Relaxed surfaces of Pt2AlNi (I4/mmm)

Miller indices refer to the conventional cell with roughly a = 3.9 Å, c = 7.1 Å. A slab's termination, or an adsorbate's site, needn't be the most stable one. Unless it was free, the lattice is the bulk crystal's, which may come from another functional.

A (112) slab (8 Al, 8 Ni and 16 Pt atoms, net moment 9.1 μB), relaxed in r2SCAN with the first 16 atoms held:
32
Lattice="7.1682 0 0 1.5132 6.9719 0 0 0 20.7927" pbc="T T F"
Ni 2.953 0.714 5.796
Ni 7.294 4.2 5.796
Pt 0.481 1.581 5.948
Al 5.11 2.464 5.854
Pt 2.623 3.303 5.946
Pt 4.821 5.067 5.948
Al 2.283 5.95 5.854
Pt 6.964 6.788 5.946
Pt 6.364 3.136 8.044
Pt 3.537 6.622 8.044
Ni 6.701 0.511 8.055
Pt 4.211 1.371 8.066
Al 1.704 2.254 8.055
Ni 3.874 3.997 8.055
Pt 1.384 4.857 8.066
Al 6.044 5.74 8.055
Ni 3.438 0.096 10.187
Al 5.614 1.846 10.182
Ni 7.778 3.582 10.187
Al 2.787 5.332 10.182
Pt 0.932 0.964 10.26
Pt 3.115 2.725 10.256
Pt 5.273 4.45 10.26
Pt 7.455 6.211 10.256
Pt 4.645 0.849 12.307
Pt 6.787 2.573 12.311
Pt 1.817 4.335 12.307
Pt 3.959 6.059 12.311
Al 2.148 1.694 12.442
Al 6.489 5.18 12.442
Ni 4.313 3.443 12.514
Ni 8.653 6.929 12.514

A (112) slab with F added as an adsorbate (8 Al, 1 F, 8 Ni and 16 Pt atoms, net moment 9 μB), relaxed in r2SCAN with the first 16 atoms held:
33
Lattice="1.5132 6.9719 0 -7.1682 0 0 0 0 20.7927" pbc="T T F"
Ni -4.215 0.714 5.796
Ni 0.125 4.2 5.796
Pt -6.688 1.581 5.948
Al -2.058 2.464 5.854
Pt -4.545 3.303 5.946
Pt -2.347 5.067 5.948
Al -4.885 5.95 5.854
Pt -0.205 6.788 5.946
Pt -0.804 3.136 8.044
Pt -3.632 6.622 8.044
Ni -0.467 0.511 8.055
Pt -2.957 1.371 8.066
Al -5.465 2.254 8.055
Ni -3.294 3.997 8.055
Pt -5.784 4.857 8.066
Al -1.124 5.74 8.055
Ni -3.732 0.098 10.168
Al -1.545 1.841 10.154
Ni 0.614 3.577 10.164
Pt -1.897 4.449 10.242
Al -4.377 5.324 10.154
Pt 0.289 6.213 10.237
Pt -6.216 0.965 10.322
Pt -4.057 2.706 10.318
Pt -2.541 0.879 12.256
Pt -0.414 2.604 12.26
Pt -5.374 4.374 12.255
Pt -3.234 6.084 12.26
Al -0.708 5.216 12.423
Ni -2.856 3.496 12.52
Ni 1.432 6.94 12.52
Al -5.036 1.718 12.738
F -5.104 1.813 14.409

A (112) slab with F added as an adsorbate (8 Al, 1 F, 8 Ni and 16 Pt atoms, net moment 8.9 μB), relaxed in r2SCAN with the first 16 atoms held:
33
Lattice="1.5132 6.9719 0 -7.1682 0 0 0 0 20.7927" pbc="T T F"
Ni -4.215 0.714 5.796
Ni 0.125 4.2 5.796
Pt -6.688 1.581 5.948
Al -2.058 2.464 5.854
Pt -4.545 3.303 5.946
Pt -2.347 5.067 5.948
Al -4.885 5.95 5.854
Pt -0.205 6.788 5.946
Pt -0.804 3.136 8.044
Pt -3.632 6.622 8.044
Ni -0.467 0.511 8.055
Pt -2.957 1.371 8.066
Al -5.465 2.254 8.055
Ni -3.294 3.997 8.055
Pt -5.784 4.857 8.066
Al -1.124 5.74 8.055
Al -1.538 1.829 10.147
Al -4.36 5.313 10.148
Ni -3.727 0.076 10.167
Ni 0.624 3.567 10.158
Pt 0.288 6.195 10.226
Pt -6.223 0.951 10.289
Pt -4.052 2.685 10.339
Pt -1.901 4.408 10.29
Pt -2.468 0.81 12.237
Pt -5.409 4.44 12.235
Pt -0.389 2.599 12.275
Pt -3.218 6.085 12.282
Al -0.715 5.188 12.444
Ni -0.016 0.011 12.536
Al -5.076 1.694 12.629
Ni -2.895 3.448 12.601
F -4.301 2.346 14.041

A (112) slab (8 Al, 8 Ni and 16 Pt atoms, net moment 8.8 μB), relaxed in r2SCAN with the first 16 atoms held:
32
Lattice="1.5132 6.9719 0 -7.1682 0 0 0 0 20.7927" pbc="T T F"
Ni -4.215 0.714 5.796
Ni 0.125 4.2 5.796
Pt -6.688 1.581 5.948
Al -2.058 2.464 5.854
Pt -4.545 3.303 5.946
Pt -2.347 5.067 5.948
Al -4.885 5.95 5.854
Pt -0.205 6.788 5.946
Pt -0.804 3.136 8.044
Pt -3.632 6.622 8.044
Ni -0.467 0.511 8.055
Pt -2.957 1.371 8.066
Al -5.465 2.254 8.055
Ni -3.294 3.997 8.055
Pt -5.784 4.857 8.066
Al -1.124 5.74 8.055
Ni -3.735 0.102 10.186
Al -1.557 1.85 10.18
Ni 0.606 3.588 10.186
Al -4.385 5.336 10.181
Pt -6.241 0.969 10.263
Pt -4.056 2.731 10.26
Pt -1.9 4.455 10.261
Pt 0.284 6.217 10.258
Pt -2.532 0.86 12.305
Pt -0.391 2.586 12.307
Pt -5.361 4.348 12.305
Pt -3.218 6.07 12.307
Al -5.029 1.704 12.445
Al -0.688 5.191 12.442
Ni -2.867 3.453 12.518
Ni 1.478 6.943 12.518
